Relaxed structures from a DFT study of CH3CH2CH2CH2 adsorbed on Co(0001)

They can include metastable forms and reference structures, such as a clean host or a free molecule. Learned potentials proposed many of the starting structures, and made any amorphous part.

A slab (C4Co64H9, net moment 103.9 μB), relaxed in rev-vdW-DF2 with the first 32 atoms held:
77
Lattice="9.913 0 0 -4.9565 8.5849 0 0 0 25" pbc="T T F"
Co 0 1.431 6
Co 2.478 1.431 6
Co 4.957 1.431 6
Co 7.435 1.431 6
Co -1.239 3.577 6
Co 1.239 3.577 6
Co 3.717 3.577 6
Co 6.196 3.577 6
Co -2.478 5.723 6
Co 0 5.723 6
Co 2.478 5.723 6
Co 4.957 5.723 6
Co -3.717 7.87 6
Co -1.239 7.87 6
Co 1.239 7.87 6
Co 3.717 7.87 6
Co 1.239 0.715 8.001
Co 3.717 0.715 8.001
Co 6.196 0.715 8.001
Co 8.674 0.715 8.001
Co 0 2.862 8.001
Co 2.478 2.862 8.001
Co 4.957 2.862 8.001
Co 7.435 2.862 8.001
Co -1.239 5.008 8.001
Co 1.239 5.008 8.001
Co 3.717 5.008 8.001
Co 6.196 5.008 8.001
Co -2.478 7.154 8.001
Co 0 7.154 8.001
Co 2.478 7.154 8.001
Co 4.957 7.154 8.001
Co 0.01 1.424 10.034
Co 2.486 1.435 10.045
Co 7.447 1.423 10.028
Co -1.228 3.573 10.036
Co 1.254 3.568 10.041
Co -2.469 5.717 10.031
Co 0.007 5.719 10.035
Co 2.492 5.716 10.039
Co 4.957 5.715 10.044
Co -3.708 7.864 10.037
Co -1.23 7.864 10.031
Co 1.248 7.863 10.037
Co 3.728 7.865 10.034
Co 4.965 1.44 10.055
Co 3.731 3.569 10.066
Co 6.192 3.566 10.056
Co 1.243 0.709 11.974
Co 3.72 0.673 11.96
Co 6.213 0.697 11.961
Co 8.685 0.709 11.976
Co 2.475 2.846 12.027
Co 0.008 2.854 11.972
Co 7.462 2.854 11.959
Co -1.232 5.002 11.978
Co 1.217 5.02 11.955
Co 3.727 5.022 12.021
Co 6.232 5.027 11.962
Co -2.472 7.151 11.977
Co 0.008 7.152 11.979
Co 2.488 7.152 11.971
Co 4.965 7.156 11.972
Co 4.966 2.853 12.116
C 3.669 3.627 13.647
H 5.608 2.452 13.745
H 3.557 4.713 13.94
H 2.693 3.154 13.956
C 4.834 3.013 14.418
H 5.915 4.869 14.553
H 4.478 2.18 15.048
H 7.603 3.059 14.955
C 5.667 4.015 15.215
C 6.95 3.408 15.773
H 5.041 4.424 16.028
H 6.736 2.547 16.424
H 7.517 4.146 16.357

A slab (C4Co64H9, net moment 103.8 μB), relaxed in rev-vdW-DF2 with the first 32 atoms held:
77
Lattice="9.913 0 0 -4.9565 8.5849 0 0 0 25" pbc="T T F"
Co 0 1.431 6
Co 2.478 1.431 6
Co 4.957 1.431 6
Co 7.435 1.431 6
Co -1.239 3.577 6
Co 1.239 3.577 6
Co 3.717 3.577 6
Co 6.196 3.577 6
Co -2.478 5.723 6
Co 0 5.723 6
Co 2.478 5.723 6
Co 4.957 5.723 6
Co -3.717 7.87 6
Co -1.239 7.87 6
Co 1.239 7.87 6
Co 3.717 7.87 6
Co 1.239 0.715 8.001
Co 3.717 0.715 8.001
Co 6.196 0.715 8.001
Co 8.674 0.715 8.001
Co 0 2.862 8.001
Co 2.478 2.862 8.001
Co 4.957 2.862 8.001
Co 7.435 2.862 8.001
Co -1.239 5.008 8.001
Co 1.239 5.008 8.001
Co 3.717 5.008 8.001
Co 6.196 5.008 8.001
Co -2.478 7.154 8.001
Co 0 7.154 8.001
Co 2.478 7.154 8.001
Co 4.957 7.154 8.001
Co 4.964 1.428 10.032
Co 7.443 1.428 10.033
Co -1.232 3.572 10.037
Co 1.247 3.576 10.027
Co 3.726 3.573 10.035
Co 6.204 3.571 10.033
Co -2.469 5.723 10.038
Co 0.009 5.719 10.034
Co 2.486 5.719 10.034
Co 4.964 5.728 10.04
Co -1.236 7.86 10.044
Co 1.248 7.866 10.037
Co 3.731 7.861 10.045
Co 0.019 1.418 10.055
Co 2.473 1.416 10.056
Co -3.709 7.871 10.065
Co 3.759 0.727 11.962
Co 6.202 0.711 11.978
Co 8.643 0.728 11.962
Co -0.001 2.873 11.96
Co 2.492 2.875 11.957
Co 4.96 2.861 11.977
Co 7.443 2.859 11.98
Co -1.229 5.007 11.972
Co 1.246 5.008 11.975
Co 3.722 5.007 11.971
Co 6.201 4.974 11.953
Co -2.454 7.146 12.019
Co 0.013 7.148 11.973
Co 2.481 7.15 11.974
Co 4.945 7.15 12.025
Co 1.241 0.717 12.117
C -3.693 7.785 13.64
H 1.21 1.465 13.754
H -2.808 7.144 13.931
H 5.324 7.171 13.945
C 1.308 0.511 14.421
H 3.455 0.538 14.561
H 0.406 0.612 15.049
H 2.701 2.891 15.004
C 2.588 0.73 15.225
C 2.688 2.135 15.807
H -2.321 8.554 16.024
H 3.609 2.258 16.393
H 1.833 2.358 16.465

A slab (C4Co64H9, net moment 103.7 μB), relaxed in rev-vdW-DF2 with the first 32 atoms held:
77
Lattice="9.913 0 0 -4.9565 8.5849 0 0 0 25" pbc="T T F"
Co 0 1.431 6
Co 2.478 1.431 6
Co 4.957 1.431 6
Co 7.435 1.431 6
Co -1.239 3.577 6
Co 1.239 3.577 6
Co 3.717 3.577 6
Co 6.196 3.577 6
Co -2.478 5.723 6
Co 0 5.723 6
Co 2.478 5.723 6
Co 4.957 5.723 6
Co -3.717 7.87 6
Co -1.239 7.87 6
Co 1.239 7.87 6
Co 3.717 7.87 6
Co 1.239 0.715 8.001
Co 3.717 0.715 8.001
Co 6.196 0.715 8.001
Co 8.674 0.715 8.001
Co 0 2.862 8.001
Co 2.478 2.862 8.001
Co 4.957 2.862 8.001
Co 7.435 2.862 8.001
Co -1.239 5.008 8.001
Co 1.239 5.008 8.001
Co 3.717 5.008 8.001
Co 6.196 5.008 8.001
Co -2.478 7.154 8.001
Co 0 7.154 8.001
Co 2.478 7.154 8.001
Co 4.957 7.154 8.001
Co 0.008 1.426 10.035
Co 2.486 1.428 10.027
Co 4.965 1.439 10.049
Co 7.444 1.427 10.027
Co -1.229 3.575 10.03
Co 1.247 3.576 10.032
Co -2.475 5.713 10.039
Co 0.009 5.72 10.039
Co 2.49 5.713 10.044
Co -3.706 7.865 10.028
Co -1.23 7.864 10.036
Co 1.246 7.861 10.035
Co 3.721 7.865 10.028
Co 3.737 3.572 10.068
Co 6.192 3.571 10.069
Co 4.964 5.715 10.053
Co 1.247 0.712 11.973
Co 3.714 0.699 11.96
Co 6.212 0.695 11.959
Co 8.68 0.712 11.974
Co 2.445 2.842 11.959
Co 7.482 2.843 11.961
Co 0.007 2.857 11.976
Co -1.226 5.004 11.973
Co 1.241 5.002 11.978
Co 3.715 5.01 12.025
Co 6.211 5.016 12.02
Co 0.006 7.147 11.98
Co -2.473 7.153 11.969
Co 2.485 7.152 11.972
Co 4.962 7.19 11.952
Co 4.96 2.859 12.108
C 4.984 4.357 13.638
H 4.938 2.092 13.742
H 4.084 4.963 13.949
H 5.868 5 13.933
C 5.042 3.042 14.413
H 7.191 3.025 14.527
H 6.455 0.667 14.966
H 4.147 2.935 15.051
C 6.333 2.825 15.2
C 6.449 1.418 15.774
H 6.387 3.583 16.002
H 7.38 1.297 16.345
H 5.605 1.186 16.443

A slab (C4Co64H9, net moment 103.9 μB), relaxed in rev-vdW-DF2 with the first 32 atoms held:
77
Lattice="9.913 0 0 -4.9565 8.5849 0 0 0 25" pbc="T T F"
Co 0 1.431 6
Co 2.478 1.431 6
Co 4.957 1.431 6
Co 7.435 1.431 6
Co -1.239 3.577 6
Co 1.239 3.577 6
Co 3.717 3.577 6
Co 6.196 3.577 6
Co -2.478 5.723 6
Co 0 5.723 6
Co 2.478 5.723 6
Co 4.957 5.723 6
Co -3.717 7.87 6
Co -1.239 7.87 6
Co 1.239 7.87 6
Co 3.717 7.87 6
Co 1.239 0.715 8.001
Co 3.717 0.715 8.001
Co 6.196 0.715 8.001
Co 8.674 0.715 8.001
Co 0 2.862 8.001
Co 2.478 2.862 8.001
Co 4.957 2.862 8.001
Co 7.435 2.862 8.001
Co -1.239 5.008 8.001
Co 1.239 5.008 8.001
Co 3.717 5.008 8.001
Co 6.196 5.008 8.001
Co -2.478 7.154 8.001
Co 0 7.154 8.001
Co 2.478 7.154 8.001
Co 4.957 7.154 8.001
Co 0.001 1.422 10.044
Co 2.487 1.425 10.032
Co 4.963 1.427 10.035
Co 7.449 1.423 10.038
Co -1.229 3.572 10.034
Co 1.249 3.572 10.037
Co 3.727 3.572 10.031
Co 6.205 3.57 10.037
Co -2.466 5.716 10.028
Co 0.009 5.717 10.035
Co 2.486 5.727 10.045
Co -1.228 7.865 10.036
Co 1.253 7.861 10.04
Co 4.965 5.733 10.056
Co -3.722 7.858 10.057
Co 3.731 7.861 10.066
Co 1.276 0.734 11.963
Co 3.724 0.709 11.978
Co 6.173 0.728 11.954
Co 8.684 0.73 12.019
Co 0.008 2.864 11.972
Co 2.484 2.859 11.977
Co 4.964 2.86 11.979
Co 7.444 2.86 11.971
Co -1.229 5.002 11.977
Co 1.243 5 11.974
Co 3.72 4.966 11.961
Co 6.214 4.99 11.961
Co -2.452 7.146 11.959
Co 0.007 7.147 11.972
Co 2.474 7.137 12.025
Co 4.966 7.145 12.122
C 3.658 7.917 13.637
H 5.602 6.766 13.771
H 8.505 0.424 13.915
H 2.673 7.458 13.942
C 4.808 7.303 14.432
H 0.973 0.548 14.615
H 4.437 6.462 15.042
C -4.311 8.305 15.274
H -3.389 7.819 15.633
H 8.854 0.8 16.119
C -0.154 0.27 16.453
H 0.448 0.98 17.035
H 4.487 8.045 17.128

A slab (C4Co64H9, net moment 103.9 μB), relaxed in rev-vdW-DF2 with the first 32 atoms held:
77
Lattice="9.913 0 0 -4.9565 8.5849 0 0 0 25" pbc="T T F"
Co 0 1.431 6
Co 2.478 1.431 6
Co 4.957 1.431 6
Co 7.435 1.431 6
Co -1.239 3.577 6
Co 1.239 3.577 6
Co 3.717 3.577 6
Co 6.196 3.577 6
Co -2.478 5.723 6
Co 0 5.723 6
Co 2.478 5.723 6
Co 4.957 5.723 6
Co -3.717 7.87 6
Co -1.239 7.87 6
Co 1.239 7.87 6
Co 3.717 7.87 6
Co 1.239 0.715 8.001
Co 3.717 0.715 8.001
Co 6.196 0.715 8.001
Co 8.674 0.715 8.001
Co 0 2.862 8.001
Co 2.478 2.862 8.001
Co 4.957 2.862 8.001
Co 7.435 2.862 8.001
Co -1.239 5.008 8.001
Co 1.239 5.008 8.001
Co 3.717 5.008 8.001
Co 6.196 5.008 8.001
Co -2.478 7.154 8.001
Co 0 7.154 8.001
Co 2.478 7.154 8.001
Co 4.957 7.154 8.001
Co 0.01 1.426 10.035
Co 2.487 1.426 10.035
Co 4.972 1.425 10.044
Co 7.437 1.423 10.044
Co -1.23 3.571 10.036
Co 1.248 3.571 10.035
Co 3.726 3.573 10.039
Co 6.205 3.574 10.038
Co -2.471 5.718 10.038
Co 0.008 5.726 10.046
Co 2.485 5.727 10.045
Co 4.965 5.718 10.035
Co -3.707 7.865 10.037
Co -1.225 7.858 10.046
Co 3.72 7.862 10.041
Co 1.249 7.865 10.057
Co 1.246 0.708 11.982
Co 3.701 0.724 11.961
Co 6.214 0.723 12.024
Co 8.706 0.721 11.965
Co 0.003 2.856 11.978
Co 2.488 2.857 11.977
Co 4.962 2.862 11.977
Co 7.441 2.864 11.975
Co -1.243 4.999 11.973
Co 1.244 4.976 11.966
Co 3.719 5.014 11.976
Co 6.199 5.005 11.979
Co -2.474 7.148 11.978
Co 0.007 7.13 12.027
Co 2.467 7.164 12.043
Co 4.959 7.151 11.968
C 1.334 7.862 13.675
H 6.074 0.396 13.814
H 0.322 7.401 13.909
H 3.136 5.649 14.332
H 0.679 5.141 14.514
H 3.195 8.096 14.761
C 2.248 7.546 14.888
C 2.548 6.073 15.174
C 1.314 5.212 15.416
H 1.595 4.184 15.688
H 1.757 7.972 15.786
H 3.212 6.032 16.054
H 0.69 5.624 16.226
